Relaxed structures from a DFT study of one NO molecule in organosilicate glass (SiCOH) with CH2 as a quarter of its bridges (modelled as Si32C16O48H32)

They can include metastable forms, forms that only their symmetry keeps from distorting, and reference structures, such as a clean host or a free molecule. Many lattices were held, and may come from another functional. Learned potentials proposed many of the starting structures, and made any amorphous part.

A cell of the film with one added NO (16 C, 32 H, 1 N, 49 O and 32 Si atoms, net moment 1 μB), relaxed in r2SCAN+rVV10:
130
Lattice="11.7516 0.0653 0.281 0.067 12.158 -0.0849 0.2799 -0.0834 11.991" pbc="T T T"
C 4.573 11.642 0.103
H 4.812 8.008 0.151
H 5.174 0.352 0.268
Si 2.806 6.594 0.487
O 2.005 0.633 0.56
C 4.578 7.077 0.68
Si 8.157 7.214 0.692
O 7.278 10.418 0.835
C 5.247 4.075 0.851
Si 1.71 2.164 0.991
O 1.726 7.667 1.092
O 0.179 10.869 1.067
O 2.677 5.227 1.389
H 6.103 3.766 1.466
O 9.446 6.634 1.484
Si 10.323 11.126 1.497
O 0.294 2.207 1.736
H 4.753 7.252 1.747
H 9.387 1.271 1.751
O 7.191 7.979 1.775
Si 4.245 11.009 1.815
O 2.914 2.692 1.941
Si 3.728 4.104 1.921
O 2.714 10.515 1.938
Si 6.764 9.511 2.081
O 5.175 9.715 2.2
O 9.794 9.834 2.37
Si 1.167 10.723 2.375
C 9.841 0.56 2.454
Si 1.157 7.782 2.614
O 4.586 12.149 2.92
Si 10.048 6.503 2.998
O 11.628 6.872 3.035
O 0.728 9.288 3.025
H 9.083 0.347 3.221
Si 11.34 1.386 3.223
O 4.178 4.421 3.456
O 9.863 4.947 3.454
O 7.477 9.894 3.491
C 0.782 0.005 3.567
O 2.38 7.376 3.595
H 1.726 0.502 3.827
Si 9.038 9.433 3.753
C 9.135 7.63 4.15
H 8.105 7.257 4.229
H 0.455 11.794 4.44
Si 4.639 0.474 4.54
H 0.426 2.783 4.531
O 4.209 2.042 4.582
C 11.122 2.567 4.646
H 4.992 6.742 4.636
Si 4.725 3.554 4.709
O 6.354 3.572 4.748
H 7.084 0.736 4.826
Si 10.158 4.128 4.834
O 9.601 10.329 4.986
H 9.608 7.496 5.132
Si 2.64 7.071 5.161
H 6.573 11.311 5.251
C 6.276 0.226 5.366
O 3.588 11.859 5.375
H 10.856 1.966 5.528
O 1.819 5.699 5.47
O 8.779 3.771 5.606
C 4.431 6.961 5.555
O 10.959 5.196 5.788
H 4.765 7.942 5.916
Si 7.245 3.804 6.123
O 4.26 4.215 6.115
O 2.01 8.232 6.127
Si 0.558 5.269 6.39
H 7.197 6.273 6.364
O 11.209 8.886 6.537
Si 10.165 10.124 6.492
Si 4.864 5.615 6.751
O 2.069 1.418 6.862
C 6.723 5.429 6.882
O 10.965 11.496 6.863
Si 3.197 0.257 6.957
O 0.924 3.804 6.954
Si 6.183 0.83 7.138
Si 0.726 8.263 7.119
H 7.935 9.392 7.21
C 6.972 2.486 7.418
O 4.588 0.86 7.545
Si 1.02 2.373 7.634
C 0.347 6.55 7.708
C 8.811 9.813 7.718
H 7.967 2.28 7.844
O 2.706 11.206 7.777
O 11.295 1.752 7.917
H 7.055 5.462 7.928
O 6.96 11.932 8.095
H 6.398 2.947 8.237
O 4.127 5.822 8.195
Si 10.913 0.234 8.307
H 11.099 6.564 8.438
H 9.177 9.027 8.393
O 1.037 9.257 8.37
H 1.07 6.315 8.501
O 5.773 8.549 8.482
Si 8.269 11.255 8.752
O 9.427 0.183 8.944
Si 1.618 10.696 8.876
O 0.357 11.737 8.945
O 1.462 2.561 9.163
N 5.413 8.53 9.589
Si 4.04 5.302 9.733
O 3.769 3.694 9.758
Si 2.683 2.586 10.198
H 2.583 7.198 10.216
O 3.395 1.129 10.289
O 7.927 10.781 10.27
O 5.512 5.529 10.409
H 8.378 7.975 10.425
H 3.184 9.77 10.427
C 2.427 10.564 10.515
H 1.758 5.682 10.59
C 2.719 6.207 10.676
H 9.997 8.166 11.1
C 8.928 8.297 11.32
H 1.693 10.209 11.251
Si 3.269 12.043 11.274
H 5.397 10.813 11.505
O 2.018 2.976 11.626
Si 8.599 10.11 11.587
Si 5.918 5.618 12.008
O 9.962 10.906 11.993
H 5.417 3.233 12.053
O 7.524 5.924 12.086

A cell of the film with one added NO (16 C, 32 H, 1 N, 49 O and 32 Si atoms, net moment 1 μB), relaxed in r2SCAN+rVV10:
130
Lattice="11.7516 0.0653 0.281 0.067 12.158 -0.0849 0.2799 -0.0834 11.991" pbc="T T T"
O 7.25 6.08 0.131
C 4.564 11.698 0.211
H 5.144 0.423 0.384
Si 2.816 6.654 0.552
O 1.992 0.68 0.666
C 4.582 7.172 0.656
Si 8.18 7.264 0.749
C 5.24 4.132 0.892
O 7.29 10.476 0.932
Si 1.707 2.217 1.086
O 1.755 7.737 1.173
O 0.179 10.932 1.158
H 6.109 3.761 1.448
O 2.716 5.308 1.49
O 9.439 6.651 1.569
Si 10.325 11.197 1.586
H 4.78 7.447 1.693
H 9.4 1.344 1.848
O 7.217 8.038 1.831
O 0.304 2.269 1.856
Si 4.242 11.044 1.915
O 2.928 2.751 2.009
Si 3.748 4.158 1.997
O 2.71 10.551 2.031
Si 6.774 9.56 2.167
O 5.184 9.752 2.284
O 9.793 9.901 2.45
Si 1.164 10.775 2.467
C 9.844 0.625 2.55
Si 1.169 7.839 2.689
O 4.505 0.01 3.124
N 6.29 6.007 3.118
Si 10.073 6.538 3.074
O 11.646 6.922 3.077
O 0.719 9.337 3.107
O 7.201 5.283 3.195
H 9.08 0.413 3.311
Si 11.342 1.44 3.332
O 4.191 4.42 3.548
O 9.943 4.984 3.544
O 7.482 9.917 3.586
C 0.783 0.052 3.666
O 2.37 7.433 3.695
Si 9.054 9.48 3.836
H 1.726 0.551 3.926
C 9.191 7.681 4.237
H 8.171 7.311 4.396
H 0.459 11.835 4.539
Si 4.591 0.492 4.661
O 4.084 2.041 4.693
H 0.41 2.815 4.674
C 11.109 2.602 4.768
Si 4.65 3.534 4.825
H 4.945 6.906 4.78
H 7.037 0.783 4.944
O 6.272 3.458 4.9
Si 10.139 4.162 4.937
O 9.6 10.382 5.072
H 9.72 7.572 5.194
Si 2.579 7.13 5.27
H 6.529 11.36 5.38
C 6.232 0.276 5.49
O 3.559 11.856 5.502
H 10.826 1.99 5.637
O 8.72 3.802 5.632
O 1.743 5.761 5.559
C 4.359 7.032 5.699
O 10.892 5.217 5.945
H 4.652 7.994 6.139
Si 7.208 3.801 6.217
O 4.18 4.252 6.197
O 1.929 8.292 6.22
H 7.127 6.271 6.355
Si 0.511 5.311 6.511
Si 10.113 10.175 6.596
O 11.134 8.921 6.686
Si 4.809 5.643 6.827
O 2.019 1.447 6.945
C 6.669 5.445 6.917
O 10.927 11.535 6.978
Si 3.155 0.295 7.066
O 0.908 3.849 7.067
Si 0.669 8.307 7.242
Si 6.138 0.883 7.263
H 7.838 9.508 7.254
C 6.977 2.516 7.547
O 4.537 0.93 7.647
Si 0.987 2.409 7.732
C 0.314 6.59 7.834
C 8.724 9.878 7.787
H 7.974 2.277 7.947
O 2.662 11.259 7.901
O 11.257 1.796 8.026
H 7.023 5.526 7.954
O 6.893 11.985 8.233
O 4.09 5.848 8.278
Si 10.872 0.278 8.419
H 6.44 2.993 8.382
H 9.055 9.058 8.438
O 0.998 9.301 8.49
H 1.052 6.358 8.614
H 11.075 6.595 8.582
Si 8.216 11.308 8.854
O 9.379 0.232 9.04
Si 1.576 10.743 8.997
O 0.309 11.778 9.065
O 1.439 2.578 9.26
O 3.751 3.717 9.837
Si 4.026 5.324 9.812
Si 2.664 2.617 10.289
H 2.537 7.202 10.283
O 3.378 1.163 10.391
O 7.909 10.818 10.373
O 5.508 5.545 10.46
H 8.462 8.042 10.493
H 3.192 9.833 10.488
C 2.415 10.603 10.622
H 1.748 5.675 10.69
C 2.699 6.221 10.758
H 10.055 8.257 11.219
C 8.978 8.364 11.408
H 1.715 10.21 11.37
Si 3.254 12.084 11.382
H 5.405 10.89 11.604
O 1.999 3.021 11.715
Si 8.611 10.171 11.684
H 5.061 7.971 12.022
H 5.339 3.328 12.072
Si 5.923 5.68 12.052
O 9.964 10.986 12.081

A cell of the film with one added NO (16 C, 32 H, 1 N, 49 O and 32 Si atoms, net moment 1 μB), relaxed in r2SCAN+rVV10:
130
Lattice="12.08 0.0068 0.0927 0.0092 11.5785 -0.2185 0.0942 -0.2168 11.8765" pbc="T T T"
O 8.777 7.137 0.039
O 8.53 0.624 0.195
N 5.676 9.19 0.17
O 2.389 2.034 0.388
H 10.302 3.967 0.353
H 1.253 9.542 0.394
C 6.636 5.381 0.467
Si 8.488 5.626 0.66
H 3.862 6.653 0.74
O 11.182 7.984 0.731
Si 3.258 0.818 1.024
Si 1.519 3.269 0.989
O 4.727 1.336 1.402
C 1.443 9.311 1.44
H 2.473 8.944 1.517
Si 11.4 1.455 1.679
O 7.143 2.217 1.733
Si 8.268 1.024 1.758
C 4.01 6.446 1.812
O 1.077 6.528 1.831
Si 0.253 7.951 1.813
O 0.322 2.694 1.91
O 2.42 4.21 1.903
H 6.878 10.66 1.911
Si 5.543 5.376 1.985
O 11.981 0.057 2.262
O 5.168 3.818 2.332
H 4.242 7.411 2.282
O 2.542 0.266 2.371
Si 5.651 2.275 2.385
Si 2.406 5.745 2.398
C 9.104 5.785 2.429
H 9.665 6.727 2.423
Si 1.27 10.864 2.397
C 9.792 1.784 2.473
H 9.621 2.867 2.475
C 7.618 11.179 2.54
H 9.842 5.011 2.676
H 8.421 10.454 2.735
O 6.366 5.999 3.265
H 9.89 1.49 3.528
H 10.681 8.894 3.481
C 11.574 8.26 3.583
Si 7.89 5.852 3.828
O 2.275 5.613 4.015
H 11.257 7.317 4.048
O 1.158 10.55 3.99
C 5.671 1.58 4.098
H 4.817 10.188 4.145
Si 6.755 0.065 4.359
H 4.648 1.359 4.43
O 8.046 4.41 4.615
O 2.102 8.174 4.58
Si 0.731 9.098 4.608
H 6.234 9.264 4.592
H 7.93 8.184 4.677
H 6.037 2.379 4.758
C 5.723 10.218 4.776
C 8.178 7.199 5.09
Si 2.207 6.672 5.21
H 9.266 7.228 5.277
O 7.967 0.364 5.46
O 0.881 6.465 6.129
O 3.51 6.498 6.129
H 0.549 1.832 6.247
Si 8.346 4.127 6.178
H 0.809 3.569 6.445
O 9.957 4.01 6.427
C 0.163 9.235 6.359
H 11.23 9.659 6.492
Si 5.082 10.222 6.502
O 7.672 2.716 6.609
Si 8.35 1.246 6.754
Si 7.472 6.899 6.795
O 4.062 8.981 6.775
O 9.957 1.454 6.931
C 0.423 2.671 6.944
O 5.878 7.121 6.944
H 0.832 9.927 6.89
O 4.26 0.033 6.98
O 7.702 5.302 7.061
Si 4.332 7.429 7.157
Si 0.254 7.568 7.167
Si 10.697 2.869 7.345
O 10.883 6.997 7.64
H 8.549 8.902 7.684
O 6.223 10.133 7.685
O 7.846 0.573 8.116
C 8.291 7.922 8.102
O 2.891 1.815 8.264
Si 3.857 0.545 8.478
Si 1.401 2.412 8.489
O 1.231 7.682 8.451
O 3.815 7.132 8.671
Si 6.791 11.258 8.731
Si 9.756 7.103 8.804
O 10.36 3.217 8.919
H 7.551 8.103 8.891
H 10.602 10.369 9.032
O 3.019 10.915 8.959
O 1.665 3.882 9.13
H 9.953 0.423 9.204
H 5.774 1.84 9.332
O 9.29 5.621 9.273
C 5.401 0.816 9.475
O 0.582 1.426 9.492
Si 2.437 7.419 9.485
C 10.379 11.242 9.659
O 7.631 10.533 9.926
Si 10.21 4.477 9.957
O 11.66 5.224 10.106
O 10.459 7.888 10.055
Si 1.11 4.82 10.314
O 2.047 6.148 10.425
O 2.644 8.744 10.4
Si 2.5 10.36 10.376
H 5.179 0.704 10.542
Si 11.921 0.374 10.569
O 0.945 10.77 10.593
Si 8.994 10.795 10.815
O 5.649 8.401 11.039
H 8.882 3.17 11.553
C 9.535 4.051 11.618
Si 10.02 8.013 11.614
O 3.417 10.991 11.57
O 1.067 3.955 11.662
H 6.403 5.961 11.662
O 9.372 9.5 11.749
H 6.55 4.22 11.812
O 11.501 1.145 11.932

A cell of the film with one added NO (16 C, 32 H, 1 N, 49 O and 32 Si atoms, net moment 1 μB), relaxed in r2SCAN+rVV10:
130
Lattice="12.08 0.0068 0.0927 0.0092 11.5785 -0.2185 0.0942 -0.2168 11.8765" pbc="T T T"
O 8.801 7.131 0.033
O 11.397 1.348 0.064
O 8.523 0.616 0.186
H 10.284 3.946 0.35
O 2.376 2.033 0.39
H 1.258 9.549 0.403
C 6.633 5.42 0.465
Si 8.49 5.628 0.656
O 11.197 7.988 0.725
H 3.863 6.678 0.757
Si 3.25 0.821 1.028
Si 1.509 3.269 0.99
O 4.718 1.343 1.4
C 1.448 9.316 1.448
H 2.479 8.952 1.524
Si 8.259 1.018 1.747
Si 11.393 1.45 1.686
O 7.139 2.215 1.72
O 1.079 6.529 1.836
C 4.01 6.453 1.824
Si 0.259 7.954 1.815
O 0.309 2.696 1.911
O 2.416 4.209 1.9
H 6.854 10.658 1.901
Si 5.545 5.384 1.985
O 11.98 0.057 2.277
O 5.173 3.825 2.319
H 4.234 7.41 2.315
O 2.54 0.274 2.38
Si 5.649 2.28 2.377
Si 2.407 5.743 2.401
C 9.107 5.782 2.426
H 9.67 6.723 2.419
Si 1.272 10.867 2.407
C 9.781 1.771 2.477
H 9.609 2.853 2.49
C 7.599 11.174 2.527
H 9.845 5.006 2.671
H 8.399 10.444 2.718
O 6.37 6 3.268
H 9.873 1.464 3.528
H 10.684 8.9 3.479
C 11.574 8.262 3.583
Si 7.896 5.851 3.826
O 2.278 5.604 4.019
H 11.253 7.32 4.045
O 1.164 10.547 4
C 5.678 1.592 4.092
H 4.806 10.198 4.144
Si 6.748 0.068 4.352
H 4.657 1.391 4.442
O 8.052 4.407 4.611
O 2.102 8.166 4.579
Si 0.733 9.094 4.611
H 6.224 9.27 4.583
H 6.065 2.39 4.741
H 7.934 8.182 4.678
C 5.714 10.223 4.771
C 8.184 7.197 5.09
Si 2.206 6.665 5.212
H 9.272 7.227 5.278
O 7.966 0.364 5.449
O 0.879 6.456 6.127
O 3.505 6.493 6.137
Si 8.354 4.124 6.174
H 0.553 1.831 6.252
O 9.963 4.01 6.425
C 0.165 9.227 6.362
H 0.811 3.567 6.454
H 11.231 9.652 6.495
Si 5.075 10.22 6.498
O 7.68 2.714 6.606
Si 8.352 1.24 6.746
O 4.782 3.632 6.829
Si 7.473 6.897 6.792
O 4.06 8.975 6.768
O 9.959 1.45 6.921
O 5.88 7.124 6.936
H 0.834 9.918 6.894
O 4.249 0.028 6.98
C 0.424 2.668 6.951
O 7.697 5.296 7.055
Si 4.333 7.426 7.16
Si 0.254 7.559 7.167
Si 10.696 2.864 7.343
O 10.882 6.987 7.635
H 8.548 8.898 7.685
O 6.219 10.13 7.679
N 4.938 4.189 7.84
O 7.849 0.563 8.106
C 8.292 7.917 8.102
O 2.879 1.798 8.278
Si 3.855 0.534 8.482
Si 1.394 2.406 8.499
O 1.231 7.67 8.451
O 3.818 7.146 8.679
Si 6.791 11.254 8.725
Si 9.758 7.098 8.802
O 10.351 3.211 8.915
H 7.554 8.095 8.892
H 10.601 10.37 9.024
O 3.025 10.9 8.966
O 1.674 3.878 9.132
H 9.953 0.426 9.202
H 5.77 1.839 9.316
O 9.288 5.617 9.27
C 5.403 0.815 9.468
O 0.568 1.432 9.504
Si 2.435 7.418 9.489
C 10.375 11.241 9.654
O 7.626 10.521 9.921
Si 10.204 4.47 9.955
O 10.469 7.885 10.046
O 11.658 5.214 10.099
Si 1.109 4.817 10.313
O 2.047 6.143 10.425
O 2.632 8.738 10.41
Si 2.5 10.354 10.384
H 5.186 0.712 10.537
Si 11.914 0.368 10.575
O 0.943 10.768 10.591
Si 8.992 10.787 10.808
H 8.86 3.17 11.539
C 9.523 4.043 11.612
Si 10.035 8.012 11.607
O 3.409 10.993 11.578
O 1.057 3.953 11.662
H 6.418 6.044 11.704
O 9.387 9.499 11.742
H 6.519 4.294 11.762

A cell of the film with one added NO (16 C, 32 H, 1 N, 49 O and 32 Si atoms, net moment 1 μB), relaxed in r2SCAN+rVV10:
130
Lattice="12.08 0.0068 0.0927 0.0092 11.5785 -0.2185 0.0942 -0.2168 11.8765" pbc="T T T"
O 8.803 7.129 0.036
O 11.401 1.346 0.064
O 8.526 0.616 0.19
H 10.283 3.941 0.349
O 2.383 2.032 0.393
H 1.262 9.545 0.405
C 6.634 5.418 0.462
Si 8.491 5.625 0.657
O 11.199 7.986 0.727
H 3.86 6.673 0.751
Si 3.254 0.817 1.03
Si 1.513 3.267 0.993
O 4.723 1.336 1.404
H 2.48 8.949 1.53
C 1.45 9.313 1.451
Si 11.396 1.448 1.685
O 7.142 2.215 1.722
Si 8.263 1.019 1.751
O 1.079 6.527 1.84
C 4.009 6.451 1.819
Si 0.259 7.953 1.818
O 0.313 2.693 1.911
O 2.416 4.207 1.906
H 6.858 10.659 1.908
Si 5.544 5.382 1.981
O 11.982 0.055 2.276
O 5.171 3.822 2.314
H 4.236 7.409 2.307
O 2.542 0.27 2.381
Si 5.651 2.279 2.379
Si 2.408 5.742 2.402
C 9.105 5.778 2.428
H 9.669 6.719 2.422
Si 1.272 10.865 2.408
C 9.785 1.772 2.478
H 9.614 2.855 2.489
C 7.604 11.176 2.533
H 9.841 5.002 2.675
H 8.403 10.447 2.725
O 6.366 6 3.264
H 9.88 1.467 3.53
H 10.684 8.898 3.482
C 11.575 8.261 3.585
Si 7.89 5.848 3.827
O 2.285 5.608 4.021
H 11.254 7.318 4.048
O 1.161 10.548 4.002
C 5.682 1.596 4.095
H 4.805 10.204 4.149
Si 6.751 0.072 4.356
H 4.66 1.396 4.446
O 8.044 4.405 4.612
O 2.103 8.169 4.583
Si 0.732 9.094 4.614
H 6.223 9.274 4.584
H 6.068 2.4 4.738
H 7.921 8.181 4.671
C 5.715 10.228 4.773
C 8.176 7.199 5.087
Si 2.208 6.668 5.213
H 9.264 7.234 5.272
O 7.965 0.362 5.458
O 0.882 6.457 6.129
O 3.511 6.501 6.138
Si 8.348 4.123 6.175
H 0.549 1.819 6.251
H 0.816 3.555 6.446
O 9.96 4 6.418
C 0.163 9.227 6.364
H 11.228 9.649 6.497
Si 5.083 10.228 6.501
O 7.674 2.713 6.611
N 4.697 3.911 6.645
Si 8.35 1.241 6.754
Si 7.476 6.898 6.794
O 4.065 8.984 6.772
O 9.957 1.447 6.93
C 0.423 2.66 6.946
O 5.879 7.114 6.949
H 0.83 9.919 6.897
O 4.261 0.037 6.987
O 7.716 5.303 7.058
Si 4.336 7.436 7.162
Si 0.255 7.559 7.169
Si 10.697 2.863 7.341
O 10.885 6.985 7.639
H 8.557 8.901 7.68
O 6.224 10.131 7.684
O 4.883 4.044 7.788
O 7.844 0.569 8.116
C 8.297 7.922 8.099
O 2.878 1.792 8.281
Si 3.855 0.532 8.49
Si 1.394 2.403 8.494
O 1.235 7.671 8.451
O 3.821 7.138 8.677
Si 6.792 11.253 8.734
Si 9.759 7.099 8.803
O 10.355 3.216 8.913
H 7.559 8.105 8.889
H 10.601 10.364 9.028
O 3.029 10.893 8.966
O 1.663 3.875 9.129
H 9.955 0.421 9.203
H 5.772 1.834 9.34
O 9.288 5.621 9.276
C 5.401 0.809 9.482
O 0.568 1.426 9.501
Si 2.438 7.413 9.49
C 10.376 11.236 9.657
O 7.626 10.519 9.928
Si 10.205 4.472 9.956
O 10.469 7.887 10.048
O 11.657 5.216 10.107
Si 1.109 4.812 10.313
O 2.05 6.137 10.423
O 2.638 8.733 10.412
Si 2.502 10.349 10.386
H 5.182 0.698 10.55
Si 11.917 0.365 10.574
O 0.946 10.764 10.592
Si 8.994 10.785 10.813
H 8.858 3.168 11.538
C 9.522 4.04 11.612
Si 10.036 8.01 11.61
O 3.413 10.99 11.578
O 1.063 3.951 11.663
H 6.419 6.041 11.701
O 9.388 9.497 11.748
H 6.521 4.291 11.76

A cell of the film with one added NO (16 C, 32 H, 1 N, 49 O and 32 Si atoms, net moment 1 μB), relaxed in r2SCAN+rVV10:
130
Lattice="12.08 0.0068 0.0927 0.0092 11.5785 -0.2185 0.0942 -0.2168 11.8765" pbc="T T T"
O 8.806 7.13 0.05
O 8.527 0.617 0.192
O 2.382 2.038 0.387
H 10.312 3.963 0.357
H 1.278 9.545 0.4
C 6.648 5.397 0.469
Si 8.502 5.624 0.67
H 3.866 6.651 0.735
O 11.205 7.992 0.722
Si 3.258 0.826 1.022
Si 1.517 3.274 0.99
O 4.727 1.347 1.395
C 1.459 9.317 1.448
H 2.489 8.953 1.532
Si 11.4 1.456 1.68
O 7.147 2.216 1.731
Si 8.266 1.018 1.754
C 4.016 6.449 1.807
O 1.087 6.532 1.825
Si 0.268 7.957 1.81
O 0.316 2.701 1.909
O 2.423 4.21 1.905
H 6.859 10.659 1.901
Si 5.549 5.382 1.983
O 11.99 0.061 2.262
O 5.178 3.824 2.329
H 4.243 7.415 2.277
O 2.549 0.276 2.374
Si 5.654 2.28 2.381
Si 2.413 5.747 2.395
C 9.108 5.774 2.444
H 9.674 6.715 2.441
Si 1.278 10.871 2.401
C 9.791 1.77 2.48
H 9.615 2.852 2.498
C 7.604 11.173 2.531
H 9.842 4.997 2.692
H 8.401 10.441 2.722
O 6.368 6.005 3.265
H 9.892 1.461 3.531
H 10.688 8.898 3.469
C 11.58 8.264 3.576
Si 7.888 5.846 3.838
O 2.281 5.619 4.013
H 11.26 7.322 4.04
O 1.162 10.556 3.995
C 5.67 1.582 4.092
H 4.811 10.189 4.147
Si 6.749 0.064 4.354
H 4.645 1.363 4.422
O 8.028 4.402 4.625
O 2.102 8.177 4.585
Si 0.732 9.102 4.608
H 6.23 9.264 4.59
H 7.93 8.176 4.694
H 6.036 2.378 4.754
C 5.718 10.218 4.775
C 8.177 7.189 5.104
Si 2.203 6.673 5.211
H 9.264 7.216 5.294
O 7.965 0.362 5.451
O 0.871 6.463 6.121
O 3.499 6.493 6.14
H 0.548 1.848 6.246
Si 8.331 4.117 6.188
O 9.943 4.006 6.433
C 0.147 9.232 6.354
H 0.794 3.585 6.456
H 11.209 9.649 6.475
Si 5.077 10.22 6.501
O 7.663 2.704 6.62
Si 8.347 1.235 6.753
Si 7.463 6.89 6.806
O 4.056 8.979 6.766
O 9.954 1.449 6.927
O 5.87 7.119 6.95
H 0.803 9.928 6.894
O 4.258 0.033 6.979
C 0.416 2.68 6.951
O 7.685 5.291 7.073
Si 4.324 7.429 7.16
Si 0.243 7.565 7.161
Si 10.686 2.865 7.348
O 10.876 6.986 7.638
H 8.539 8.892 7.692
O 6.215 10.121 7.686
O 7.851 0.547 8.11
C 8.285 7.911 8.112
O 2.889 1.818 8.262
O 1.224 7.686 8.441
Si 3.858 0.547 8.477
Si 1.399 2.415 8.492
O 4.995 4.319 8.701
O 3.807 7.151 8.677
Si 6.789 11.245 8.731
Si 9.753 7.093 8.807
O 10.344 3.206 8.922
H 7.55 8.09 8.906
H 10.602 10.375 9.026
O 3.016 10.921 8.959
O 1.677 3.884 9.136
H 9.949 0.428 9.205
H 5.79 1.83 9.306
O 9.283 5.614 9.28
C 5.407 0.815 9.467
O 0.577 1.433 9.495
Si 2.424 7.431 9.485
C 10.376 11.245 9.657
N 4.609 4.248 9.798
O 7.623 10.52 9.932
Si 10.203 4.467 9.961
O 11.655 5.211 10.097
O 10.465 7.881 10.05
Si 1.107 4.824 10.315
O 2.028 6.161 10.422
O 2.629 8.753 10.401
Si 2.5 10.369 10.379
H 5.188 0.726 10.536
Si 11.916 0.378 10.572
O 0.944 10.78 10.597
Si 8.993 10.788 10.813
H 8.887 3.162 11.571
C 9.54 4.044 11.627
Si 10.036 8.012 11.612
O 3.419 11.002 11.568
O 1.064 3.964 11.665
H 6.425 5.994 11.678
O 9.388 9.499 11.746
H 6.553 4.245 11.801
O 11.493 1.149 11.934

A cell of the film with one added NO (16 C, 32 H, 1 N, 49 O and 32 Si atoms, net moment 1 μB), relaxed in r2SCAN+rVV10:
130
Lattice="12.08 0.0068 0.0927 0.0092 11.5785 -0.2185 0.0942 -0.2168 11.8765" pbc="T T T"
O 11.396 1.366 0.064
O 8.796 7.132 0.053
O 8.521 0.617 0.2
O 2.377 2.037 0.396
H 10.291 3.957 0.366
H 1.267 9.542 0.406
C 6.634 5.408 0.481
Si 8.489 5.627 0.674
O 11.198 7.986 0.728
H 3.867 6.682 0.768
Si 3.25 0.824 1.033
Si 1.51 3.273 0.997
O 4.719 1.345 1.407
H 2.479 8.95 1.539
C 1.449 9.315 1.454
Si 11.393 1.457 1.687
O 7.139 2.216 1.74
Si 8.259 1.019 1.762
O 1.078 6.53 1.838
C 4.01 6.454 1.836
Si 0.258 7.955 1.818
O 0.31 2.701 1.918
O 2.419 4.211 1.907
H 6.855 10.659 1.913
Si 5.544 5.383 1.999
O 11.981 0.06 2.267
O 5.17 3.824 2.338
H 4.235 7.41 2.33
O 2.54 0.273 2.384
Si 5.646 2.28 2.391
Si 2.404 5.745 2.407
C 9.104 5.776 2.446
H 9.668 6.717 2.442
Si 1.268 10.869 2.407
C 9.784 1.772 2.485
H 9.608 2.855 2.501
C 7.599 11.175 2.542
H 9.84 4.999 2.689
H 8.397 10.444 2.733
O 6.367 6 3.282
H 9.884 1.465 3.536
H 10.674 8.897 3.475
C 11.567 8.264 3.583
Si 7.891 5.845 3.844
O 2.264 5.608 4.024
H 11.247 7.321 4.047
O 1.151 10.553 4
C 5.66 1.581 4.103
H 4.814 10.18 4.156
Si 6.744 0.066 4.365
H 4.635 1.354 4.426
O 8.038 4.402 4.632
O 2.089 8.171 4.582
Si 0.72 9.099 4.613
H 6.237 9.267 4.61
H 7.942 8.176 4.696
H 6.016 2.377 4.772
C 5.718 10.218 4.788
C 8.182 7.189 5.109
Si 2.194 6.671 5.215
H 9.269 7.211 5.303
O 7.961 0.368 5.461
O 0.869 6.463 6.134
O 3.498 6.502 6.132
Si 8.331 4.12 6.197
H 0.542 1.839 6.259
C 0.148 9.232 6.363
H 0.796 3.576 6.459
O 9.942 4.012 6.452
H 11.213 9.653 6.493
Si 5.073 10.222 6.513
O 7.66 2.71 6.631
Si 8.342 1.239 6.764
Si 7.461 6.895 6.807
O 4.049 8.984 6.777
O 9.949 1.453 6.939
O 5.868 7.13 6.946
H 0.812 9.926 6.897
O 4.258 0.037 6.991
C 0.415 2.675 6.959
O 7.671 5.293 7.076
Si 4.32 7.431 7.16
Si 0.241 7.566 7.172
Si 10.686 2.866 7.361
O 10.872 6.99 7.643
H 8.533 8.894 7.703
O 6.211 10.121 7.698
O 7.841 0.553 8.12
N 5.002 4.211 8.091
C 8.28 7.911 8.118
O 2.892 1.822 8.278
Si 3.858 0.549 8.49
Si 1.399 2.416 8.501
O 1.218 7.682 8.456
O 3.804 7.144 8.676
Si 6.786 11.244 8.743
Si 9.749 7.095 8.812
O 10.349 3.206 8.936
H 7.543 8.086 8.911
H 10.598 10.378 9.032
O 3.012 10.923 8.969
O 1.671 3.887 9.14
H 9.946 0.431 9.215
O 5.233 4.331 9.228
O 9.282 5.612 9.281
H 5.784 1.825 9.366
C 5.401 0.804 9.492
O 0.579 1.432 9.505
Si 2.425 7.426 9.491
C 10.373 11.247 9.665
O 7.626 10.516 9.938
Si 10.201 4.47 9.97
O 11.653 5.217 10.109
O 10.458 7.882 10.057
Si 1.105 4.824 10.321
O 2.038 6.153 10.43
O 2.632 8.75 10.405
Si 2.496 10.366 10.387
Si 11.915 0.378 10.579
H 5.174 0.682 10.556
O 0.939 10.776 10.604
Si 8.992 10.789 10.822
H 8.868 3.169 11.563
C 9.526 4.047 11.631
Si 10.03 8.011 11.618
O 3.41 10.998 11.58
O 1.06 3.959 11.67
H 6.412 6.015 11.702
H 6.529 4.269 11.796
O 9.388 9.501 11.756
